Relaxed structures: I4/mmm Ba4Sb2O(001) on P63mc ZnO(10-10)

3 cells of Ba4Sb2O(001) on 5 of ZnO(10-10), with [010] along [0001]; the film is strained by +2.6% and −0.9% in the plane and −0.3% along its normal. The learned potential PET-MAD placed the film on the substrate, for up to three pairs of terminations. DFT then relaxed up to 6 Å on each side of the interface, with the rest of the substrate held and the rest of the film rigid, and the same atoms of each slab alone.

The strained slab of I4/mmm Ba4Sb2O(001) alone (36 Ba, 9 O and 18 Sb atoms), relaxed in r2SCAN+rVV10:
63
Lattice="0 5.2019 0 -16.1602 0 0 0 0 38.4" pbc="T T F"
Ba -14.563 0.172 7.051
Ba -9.175 0.172 7.051
Ba -3.787 0.171 7.053
Sb -11.869 2.771 7.571
Sb -6.482 2.772 7.572
Sb -1.095 2.772 7.572
O -14.562 0.171 9.666
O -9.175 0.172 9.665
O -3.788 0.171 9.667
Ba -11.869 0.17 9.966
Ba -6.483 0.17 9.967
Ba -1.094 0.172 9.968
Ba -14.563 2.773 10.012
Ba -9.176 2.771 10.011
Ba -3.791 2.773 10.013
Sb -11.868 2.771 12.618
Sb -6.482 2.771 12.618
Sb -1.095 2.771 12.618
Ba -14.562 0.17 13.218
Ba -9.175 0.17 13.218
Ba -3.789 0.17 13.218
Ba -11.869 2.771 16.113
Ba -6.482 2.771 16.113
Ba -1.095 2.771 16.113
Sb -14.562 0.17 16.712
Sb -9.175 0.17 16.712
Sb -3.788 0.17 16.712
Ba -11.868 0.171 19.208
Ba -6.482 0.171 19.208
Ba -1.095 0.171 19.208
Ba -14.562 2.771 19.209
O -11.869 2.771 19.209
Ba -9.176 2.771 19.209
O -6.482 2.771 19.209
Ba -3.789 2.771 19.209
O -1.095 2.771 19.209
Sb -14.562 0.17 21.705
Sb -9.175 0.17 21.705
Sb -3.788 0.17 21.705
Ba -11.869 2.771 22.305
Ba -6.482 2.771 22.305
Ba -1.095 2.771 22.305
Ba -14.562 0.17 25.199
Ba -9.176 0.17 25.199
Ba -3.789 0.17 25.199
Sb -11.869 2.771 25.799
Sb -6.482 2.771 25.799
Sb -1.095 2.771 25.799
Ba -11.864 0.173 28.437
Ba -6.478 0.173 28.437
Ba -1.091 0.173 28.437
Ba -14.56 2.771 28.392
Ba -9.174 2.771 28.392
Ba -3.787 2.771 28.392
O -14.559 0.174 28.752
O -9.172 0.174 28.752
O -3.785 0.174 28.752
Sb -11.866 2.772 30.818
Sb -6.479 2.772 30.818
Sb -1.093 2.772 30.818
Ba -14.559 0.172 31.376
Ba -9.173 0.172 31.376
Ba -3.786 0.172 31.376
